Relaxed crystal structures

Sr2Lu2O5 (P-3m1), relaxed in r2SCAN:
{"group": "P-3m1", "cell": {"a": 3.522, "c": 12.334}, "sites": [["Sr", "2d", "1/3", "2/3", 0.1259], ["Lu", "2d", "1/3", "2/3", 0.3814], ["O", "1a", 0, 0, 0], ["O", "2c", 0, 0, 0.2565], ["O", "2d", "1/3", "2/3", 0.5679]]}

Sr2Lu2O5 (Cmcm), relaxed in r2SCAN:
{"group": "Cmcm", "cell": {"a": 3.311, "b": 11.522, "c": 14.011}, "sites": [["Sr", "4a", 0, 0, 0], ["Sr", "4c", 0, 0.513, 0.25], ["Lu", "8f", 0, 0.2629, 0.115], ["O", "4c", 0, 0.1723, 0.25], ["O", "8f", 0, 0.3458, 0.5494], ["O", "8f", 0, 0.1124, 0.6442]]}

Sr2Lu2O5 (P21/m), relaxed in r2SCAN:
{"group": "P2_1/m", "cell": {"a": 11.668, "b": 3.343, "c": 14.77, "beta": 112.41}, "sites": [["Lu", "2e", 0.9142, 0.75, 0.0525], ["Lu", "2e", 0.4198, 0.75, 0.0619], ["Lu", "2e", 0.5581, 0.25, 0.3163], ["Lu", "2e", 0.0587, 0.75, 0.3242], ["Sr", "2e", 0.2336, 0.75, 0.1838], ["Sr", "2e", 0.7423, 0.25, 0.1762], ["Sr", "2e", 0.3586, 0.25, 0.4456], ["Sr", "2e", 0.8479, 0.75, 0.4312], ["O", "2e", 0.0617, 0.25, 0.089], ["O", "2e", 0.784, 0.25, 0.0003], ["O", "2e", 0.6023, 0.75, 0.0481], ["O", "2e", 0.904, 0.75, 0.1976], ["O", "2e", 0.412, 0.25, 0.1656], ["O", "2e", 0.1737, 0.25, 0.3025], ["O", "2e", 0.6591, 0.75, 0.2777], ["O", "2e", -0.0078, 0.25, 0.3952], ["O", "2e", 0.4684, 0.75, 0.3729], ["O", "2e", 0.7205, 0.25, 0.4715]]}

Sr2Lu2O5 (P21/m), relaxed in r2SCAN:
{"group": "P2_1/m", "cell": {"a": 11.743, "b": 3.371, "c": 26.656, "beta": 91.06}, "sites": [["Lu", "2e", 0.1128, 0.75, 0.0286], ["Lu", "2e", 0.6109, 0.75, 0.0286], ["Lu", "2e", 0.1185, 0.25, 0.1563], ["Lu", "2e", 0.6171, 0.25, 0.1581], ["Lu", "2e", 0.8998, 0.75, 0.2123], ["Lu", "2e", 0.3987, 0.75, 0.2164], ["Lu", "2e", 0.4197, 0.25, 0.3461], ["Lu", "2e", 0.9213, 0.75, 0.3536], ["Sr", "2e", 0.3553, 0.75, 0.0924], ["Sr", "2e", 0.8533, 0.25, 0.0932], ["Sr", "2e", 0.1531, 0.75, 0.2769], ["Sr", "2e", 0.6779, 0.25, 0.279], ["Sr", "2e", 0.159, 0.25, 0.4093], ["Sr", "2e", 0.656, 0.75, 0.408], ["Sr", "2e", 0.8862, 0.25, 0.4715], ["Sr", "2e", 0.388, 0.75, 0.4689], ["O", "2e", 0.9243, 0.75, 0.0268], ["O", "2e", 0.4815, 0.25, 0.0461], ["O", "2e", 0.7171, 0.25, 0.0069], ["O", "2e", 0.1788, 0.25, 0.0779], ["O", "2e", 0.6701, 0.75, 0.1077], ["O", "2e", 0.9905, 0.75, 0.1372], ["O", "2e", 0.0311, 0.25, 0.2283], ["O", "2e", 0.2252, 0.75, 0.1824], ["O", "2e", 0.7934, 0.25, 0.1881], ["O", "2e", 0.4282, 0.25, 0.1613], ["O", "2e", 0.5861, 0.75, 0.2144], ["O", "2e", 0.827, 0.75, 0.2862], ["O", "2e", 0.3436, 0.25, 0.2707], ["O", "2e", 0.0423, 0.25, 0.3365], ["O", "2e", 0.5383, 0.75, 0.3313], ["O", "2e", 0.8091, 0.25, 0.3847], ["O", "2e", 0.3083, 0.75, 0.3774], ["O", "2e", 0.5184, 0.25, 0.4361], ["O", "2e", 0.0201, 0.75, 0.4382], ["O", "2e", 0.2525, 0.25, 0.4993]]}

Sr2Lu2O5 (Pnma), relaxed in r2SCAN:
{"group": "Pnma", "cell": {"a": 6.042, "b": 15.837, "c": 6.12}, "sites": [["Sr", "8d", 0.4609, 0.1088, 0.0207], ["Lu", "4a", 0, 0, 0], ["Lu", "4c", 0.9429, 0.25, 0.9407], ["O", "8d", 0.2849, 0.9779, 0.2161], ["O", "8d", 0.0405, 0.1391, 0.0894], ["O", "4c", 0.5974, 0.25, 0.8687]]}

Sr2Lu2O5 (P2/c), relaxed in r2SCAN:
{"group": "P2/c", "cell": {"a": 6.133, "b": 16.864, "c": 5.9, "beta": 108.69}, "sites": [["Lu", "2e", 0, 0.0484, 0.25], ["Lu", "2e", 0, 0.2498, 0.25], ["Lu", "2e", 0, 0.4547, 0.25], ["Lu", "2e", 0, 0.6512, 0.25], ["Sr", "2f", 0.5, 0.8446, 0.75], ["Sr", "2f", 0.5, 0.061, 0.75], ["Sr", "2f", 0.5, 0.2617, 0.75], ["Sr", "2f", 0.5, 0.6214, 0.75], ["O", "4g", 0.2262, 0.8455, 0.9542], ["O", "4g", 0.2321, 0.0351, 0.0201], ["O", "4g", 0.2438, 0.2685, 0.0171], ["O", "4g", 0.1792, 0.4493, 0.9798], ["O", "4g", 0.2017, 0.6526, 0.9832]]}

Sr3Lu2O6 (C2/m), relaxed in r2SCAN:
{"group": "C2/m", "cell": {"a": 6.058, "b": 10.41, "c": 5.976, "beta": 109.4}, "sites": [["Lu", "4g", 0, 0.169, 0], ["Sr", "2c", 0, 0, 0.5], ["Sr", "4h", 0, 0.6526, 0.5], ["O", "4i", 0.1968, 0, 0.2223], ["O", "8j", 0.2701, 0.3087, 0.2342]]}

Sr2Lu2O5 (Pbam), relaxed in r2SCAN:
{"group": "Pbam", "cell": {"a": 11.313, "b": 14.219, "c": 3.336}, "sites": [["Lu", "2a", 0, 0, 0], ["Lu", "2d", 0, 0.5, 0.5], ["Lu", "4h", 0.2297, 0.1083, 0.5], ["Sr", "4g", 0.9741, 0.2722, 0], ["Sr", "4g", 0.2415, 0.367, 0], ["O", "4h", 0.8742, 0.0364, 0.5], ["O", "4g", 0.3666, 0.0482, 0], ["O", "4h", 0.3154, 0.2411, 0.5], ["O", "4g", 0.109, 0.1325, 0], ["O", "4h", 0.0809, 0.3638, 0.5]]}

Sr2Lu2O5 (Pbam), relaxed in r2SCAN:
{"group": "Pbam", "cell": {"a": 11.653, "b": 13.984, "c": 3.307}, "sites": [["Lu", "2a", 0, 0, 0], ["Lu", "2c", 0, 0.5, 0], ["Lu", "4h", 0.2158, 0.1169, 0.5], ["Sr", "4g", 0.4556, 0.2254, 0], ["Sr", "4g", 0.739, 0.1195, 0], ["O", "4h", 0.8752, 0.0321, 0.5], ["O", "4g", 0.3275, 0.0635, 0], ["O", "4h", 0.3037, 0.2545, 0.5], ["O", "4g", 0.0899, 0.1424, 0], ["O", "4h", 0.5552, 0.1035, 0.5]]}

Sr2Lu2O5 (Pbam), relaxed in r2SCAN:
{"group": "Pbam", "cell": {"a": 12.189, "b": 13.38, "c": 3.328}, "sites": [["Lu", "2a", 0, 0, 0], ["Lu", "2c", 0, 0.5, 0], ["Lu", "4h", 0.2197, 0.8989, 0.5], ["Sr", "4h", 0.2877, 0.1342, 0.5], ["Sr", "4h", 0.551, 0.2277, 0.5], ["O", "4h", 0.9656, 0.1073, 0.5], ["O", "4g", 0.1849, 0.0113, 0], ["O", "4g", 0.2742, 0.7889, 0], ["O", "4h", 0.3857, 0.9611, 0.5], ["O", "4g", 0.4356, 0.1528, 0]]}

Sr2Lu2O5 (Pbam), relaxed in r2SCAN:
{"group": "Pbam", "cell": {"a": 11.484, "b": 14.048, "c": 3.319}, "sites": [["Lu", "2a", 0, 0, 0], ["Lu", "2d", 0, 0.5, 0.5], ["Lu", "4g", 0.9789, 0.2801, 0], ["Sr", "4h", 0.2222, 0.1235, 0.5], ["Sr", "4g", 0.2552, 0.3753, 0], ["O", "4h", 0.8727, 0.0301, 0.5], ["O", "4g", 0.3861, 0.0563, 0], ["O", "4h", 0.3581, 0.2556, 0.5], ["O", "4g", 0.0724, 0.1504, 0], ["O", "4h", 0.0843, 0.3542, 0.5]]}

Sr2Lu2O5 (Cmc21), relaxed in r2SCAN:
{"group": "Cmc2_1", "cell": {"a": 3.336, "b": 11.136, "c": 14.504}, "sites": [["Lu", "4a", 0, -0.0068, 0], ["Lu", "4a", 0, 0.2591, 0.1092], ["Sr", "4a", 0, 0.7311, 0.881], ["Sr", "4a", 0, 0.5151, 0.2448], ["O", "4a", 0, 0.6272, 0.0496], ["O", "4a", 0, 0.3658, 0.9686], ["O", "4a", 0, 0.0717, 0.8654], ["O", "4a", 0, 0.8863, 0.1349], ["O", "4a", 0, 0.1719, 0.2358]]}

SrCaLu2O5 (Cmc21), relaxed in r2SCAN:
{"group": "Cmc2_1", "cell": {"a": 3.302, "b": 10.984, "c": 14.137}, "sites": [["Lu", "4a", 0, -0.0044, 0], ["Lu", "4a", 0, 0.2608, 0.1138], ["Ca", "4a", 0, 0.7319, 0.8864], ["Sr", "4a", 0, 0.5158, 0.2527], ["O", "4a", 0, 0.6304, 0.052], ["O", "4a", 0, 0.3665, 0.9634], ["O", "4a", 0, 0.087, 0.8673], ["O", "4a", 0, 0.8906, 0.1371], ["O", "4a", 0, 0.177, 0.2452]]}

Sr2Lu2O5 (P21/m), relaxed in r2SCAN:
{"group": "P2_1/m", "cell": {"a": 11.553, "b": 3.34, "c": 14.948, "beta": 111.37}, "sites": [["Lu", "2e", 0.9186, 0.75, 0.0577], ["Lu", "2e", 0.4116, 0.75, 0.052], ["Sr", "2e", 0.5526, 0.25, 0.3119], ["Lu", "2e", 0.0752, 0.75, 0.3327], ["Sr", "2e", 0.2286, 0.75, 0.1742], ["Sr", "2e", 0.7535, 0.25, 0.1837], ["Lu", "2e", 0.3592, 0.25, 0.4467], ["Sr", "2e", 0.8524, 0.75, 0.4327], ["O", "2e", 0.0661, 0.25, 0.0875], ["O", "2e", 0.7914, 0.25, 0.0129], ["O", "2e", 0.6031, 0.75, 0.0541], ["O", "2e", 0.924, 0.75, 0.2048], ["O", "2e", 0.3943, 0.25, 0.1519], ["O", "2e", 0.1987, 0.25, 0.311], ["O", "2e", 0.6846, 0.75, 0.2855], ["O", "2e", -0.0016, 0.25, 0.397], ["O", "2e", 0.4671, 0.75, 0.4102], ["O", "2e", 0.7355, 0.25, 0.5043]]}

Sr2Lu2O5 (P21/m), relaxed in r2SCAN:
{"group": "P2_1/m", "cell": {"a": 11.715, "b": 3.361, "c": 27.022, "beta": 90.06}, "sites": [["Lu", "2e", 0.112, 0.75, 0.027], ["Lu", "2e", 0.609, 0.75, 0.0292], ["Lu", "2e", 0.1108, 0.25, 0.1541], ["Lu", "2e", 0.6117, 0.25, 0.1581], ["Lu", "2e", 0.8936, 0.75, 0.2124], ["Lu", "2e", 0.3873, 0.75, 0.2114], ["Lu", "2e", 0.1512, 0.25, 0.4097], ["Lu", "2e", 0.919, 0.75, 0.3537], ["Sr", "2e", 0.3505, 0.75, 0.0904], ["Sr", "2e", 0.8489, 0.25, 0.0934], ["Sr", "2e", 0.1476, 0.75, 0.2738], ["Sr", "2e", 0.6698, 0.25, 0.2779], ["Sr", "2e", 0.4093, 0.25, 0.3429], ["Sr", "2e", 0.6518, 0.75, 0.4053], ["Sr", "2e", 0.8863, 0.25, 0.4727], ["Sr", "2e", 0.3854, 0.75, 0.4688], ["O", "2e", 0.9238, 0.75, 0.0277], ["O", "2e", 0.4787, 0.25, 0.045], ["O", "2e", 0.7167, 0.25, 0.0077], ["O", "2e", 0.1719, 0.25, 0.0764], ["O", "2e", 0.6676, 0.75, 0.1076], ["O", "2e", 0.9811, 0.75, 0.1381], ["O", "2e", 0.0261, 0.25, 0.2281], ["O", "2e", 0.2175, 0.75, 0.1766], ["O", "2e", 0.7865, 0.25, 0.19], ["O", "2e", 0.4233, 0.25, 0.1572], ["O", "2e", 0.5764, 0.75, 0.2129], ["O", "2e", 0.8279, 0.75, 0.2882], ["O", "2e", 0.3235, 0.25, 0.262], ["O", "2e", 0.0471, 0.25, 0.342], ["O", "2e", 0.5532, 0.75, 0.3309], ["O", "2e", 0.8145, 0.25, 0.3886], ["O", "2e", 0.2661, 0.75, 0.387], ["O", "2e", 0.5294, 0.25, 0.4446], ["O", "2e", 0.0306, 0.75, 0.4373], ["O", "2e", 0.2314, 0.25, 0.4872]]}

SrCaLu2O5 (Pbam), relaxed in r2SCAN:
{"group": "Pbam", "cell": {"a": 11.088, "b": 13.949, "c": 3.307}, "sites": [["Ca", "2a", 0, 0, 0], ["Ca", "2d", 0, 0.5, 0.5], ["Lu", "4g", 0.9789, 0.2841, 0], ["Lu", "4h", 0.227, 0.1211, 0.5], ["Sr", "4g", 0.2521, 0.3764, 0], ["O", "4h", 0.8545, 0.0195, 0.5], ["O", "4g", 0.3648, 0.0722, 0], ["O", "4h", 0.3513, 0.2537, 0.5], ["O", "4g", 0.1053, 0.1615, 0], ["O", "4h", 0.0827, 0.3522, 0.5]]}

SrCaLu2O5 (P21/m), relaxed in r2SCAN:
{"group": "P2_1/m", "cell": {"a": 11.505, "b": 3.329, "c": 26.459, "beta": 90.48}, "sites": [["Lu", "2e", 0.1131, 0.75, 0.0283], ["Lu", "2e", 0.6095, 0.75, 0.0299], ["Lu", "2e", 0.1139, 0.25, 0.1589], ["Lu", "2e", 0.6143, 0.25, 0.1622], ["Lu", "2e", 0.8956, 0.75, 0.2175], ["Lu", "2e", 0.3918, 0.75, 0.2197], ["Lu", "2e", 0.1551, 0.25, 0.4153], ["Lu", "2e", 0.9136, 0.75, 0.361], ["Sr", "2e", 0.3535, 0.75, 0.0945], ["Sr", "2e", 0.8507, 0.25, 0.0953], ["Sr", "2e", 0.1521, 0.75, 0.2818], ["Sr", "2e", 0.6671, 0.25, 0.2861], ["Ca", "2e", 0.4168, 0.25, 0.3519], ["Ca", "2e", 0.6464, 0.75, 0.4136], ["Ca", "2e", 0.883, 0.25, 0.4742], ["Ca", "2e", 0.3884, 0.75, 0.4712], ["O", "2e", 0.9232, 0.75, 0.0282], ["O", "2e", 0.4779, 0.25, 0.0464], ["O", "2e", 0.7175, 0.25, 0.0083], ["O", "2e", 0.1749, 0.25, 0.0794], ["O", "2e", 0.6676, 0.75, 0.1103], ["O", "2e", 0.9835, 0.75, 0.1414], ["O", "2e", 0.0295, 0.25, 0.2344], ["O", "2e", 0.2204, 0.75, 0.1839], ["O", "2e", 0.7897, 0.25, 0.1935], ["O", "2e", 0.4242, 0.25, 0.163], ["O", "2e", 0.5817, 0.75, 0.2195], ["O", "2e", 0.8258, 0.75, 0.2937], ["O", "2e", 0.3318, 0.25, 0.2727], ["O", "2e", 0.0439, 0.25, 0.3491], ["O", "2e", 0.548, 0.75, 0.3415], ["O", "2e", 0.8024, 0.25, 0.3954], ["O", "2e", 0.272, 0.75, 0.3927], ["O", "2e", 0.5225, 0.25, 0.4475], ["O", "2e", 0.0276, 0.75, 0.4446], ["O", "2e", 0.2406, 0.25, 0.4939]]}

Sr2Lu2O5 (P21/m), relaxed in r2SCAN:
{"group": "P2_1/m", "cell": {"a": 11.888, "b": 3.352, "c": 14.58, "beta": 113.57}, "sites": [["Sr", "2e", 0.0611, 0.25, 0.2992], ["Sr", "2e", 0.26, 0.25, 0.1886], ["Sr", "2e", 0.4272, 0.25, 0.6737], ["Sr", "2e", 0.7435, 0.25, 0.1797], ["Lu", "2e", 0.0869, 0.25, 0.9499], ["Lu", "2e", 0.1348, 0.25, 0.5474], ["Lu", "2e", 0.5756, 0.25, 0.9383], ["Lu", "2e", 0.6397, 0.25, 0.5604], ["O", "2e", 0.04, 0.25, 0.0906], ["O", "2e", 0.1025, 0.25, 0.8069], ["O", "2e", 0.2825, 0.25, 0.4897], ["O", "2e", 0.3928, 0.25, 0.9482], ["O", "2e", 0.4725, 0.25, 0.4027], ["O", "2e", 0.4732, 0.25, 0.1746], ["O", "2e", 0.7587, 0.25, 0.3504], ["O", "2e", 0.7711, 0.25, 0.9666], ["O", "2e", 0.7791, 0.25, 0.7086], ["O", "2e", 0.9564, 0.25, 0.5623]]}

SrCaLu2O5 (P21/m), relaxed in r2SCAN:
{"group": "P2_1/m", "cell": {"a": 11.788, "b": 3.318, "c": 14.166, "beta": 112.96}, "sites": [["Sr", "2e", 0.0642, 0.25, 0.2994], ["Ca", "2e", 0.2542, 0.25, 0.1836], ["Sr", "2e", 0.4304, 0.25, 0.6788], ["Ca", "2e", 0.7499, 0.25, 0.1784], ["Lu", "2e", 0.0863, 0.25, 0.9487], ["Lu", "2e", 0.1362, 0.25, 0.5535], ["Lu", "2e", 0.5802, 0.25, 0.9402], ["Lu", "2e", 0.6388, 0.25, 0.5623], ["O", "2e", 0.0429, 0.25, 0.0947], ["O", "2e", 0.1081, 0.25, 0.8042], ["O", "2e", 0.28, 0.25, 0.4889], ["O", "2e", 0.3886, 0.25, 0.9391], ["O", "2e", 0.4755, 0.25, 0.4038], ["O", "2e", 0.4563, 0.25, 0.1718], ["O", "2e", 0.7565, 0.25, 0.3404], ["O", "2e", 0.7752, 0.25, 0.9672], ["O", "2e", 0.7736, 0.25, 0.7171], ["O", "2e", 0.9525, 0.25, 0.5606]]}
